Relaxed structures: Fm-3m Na2Se(111) on P-3m1 SrMg2Bi2(0001)

1 cell of Na2Se(111) on 1 of SrMg2Bi2(0001), with [1-10] along [11-20]; the film is strained by +0.7% and +0.7% in the plane and −0.3% along its normal. The learned potential PET-MAD placed the film on the substrate, for up to three pairs of terminations. DFT then relaxed up to 6 Å on each side of the interface, with the rest of the substrate held and the rest of the film rigid, and the same atoms of each slab alone.

The interface (6 Bi, 6 Mg, 10 Na, 5 Se and 3 Sr atoms), relaxed in r2SCAN+rVV10:
30
Lattice="4.7958 0 0 -2.3979 4.1533 0 0 0 53.76" pbc="T T F"
Mg 2.395 1.388 6.636
Bi 0 2.771 7.207
Sr 0.004 0.002 9.336
Bi 2.398 1.384 11.366
Mg 0 2.769 12.327
Mg 2.398 1.384 14.317
Bi 0 2.769 15.277
Sr 0 0 17.291
Bi 2.398 1.384 19.305
Mg 0 2.769 20.266
Mg 2.398 1.384 22.256
Bi 0 2.769 23.216
Sr 2.397 4.151 25.216
Bi 2.395 1.381 27.318
Mg -0.002 2.765 28.151
Na 2.393 4.15 29.748
Se -0.005 2.765 30.833
Na 2.394 1.381 31.688
Na -0.018 2.76 33.711
Se 2.381 1.376 34.645
Na 2.381 4.145 35.613
Na 2.381 1.376 37.551
Se 2.381 4.145 38.52
Na -0.017 2.76 39.489
Na 2.381 4.145 41.427
Se -0.017 2.76 42.396
Na 2.376 1.373 43.364
Na -0.007 2.767 45.289
Se 2.387 1.377 46.306
Na 2.385 4.147 47.161

The strained slab of Fm-3m Na2Se(111) alone (10 Na and 5 Se atoms), relaxed in r2SCAN+rVV10:
15
Lattice="4.7958 0 0 -2.3979 4.1533 0 0 0 30.72" pbc="T T F"
Na 2.379 4.149 6.732
Se -0.023 2.759 7.573
Na 2.376 1.373 8.578
Na -0.025 2.765 10.506
Se 2.374 1.374 11.471
Na 2.374 4.143 12.44
Na 2.374 1.374 14.378
Se 2.374 4.143 15.347
Na -0.024 2.759 16.316
Na 2.374 4.143 18.254
Se -0.024 2.759 19.223
Na 2.368 1.372 20.191
Na -0.014 2.765 22.116
Se 2.38 1.375 23.133
Na 2.378 4.145 23.988
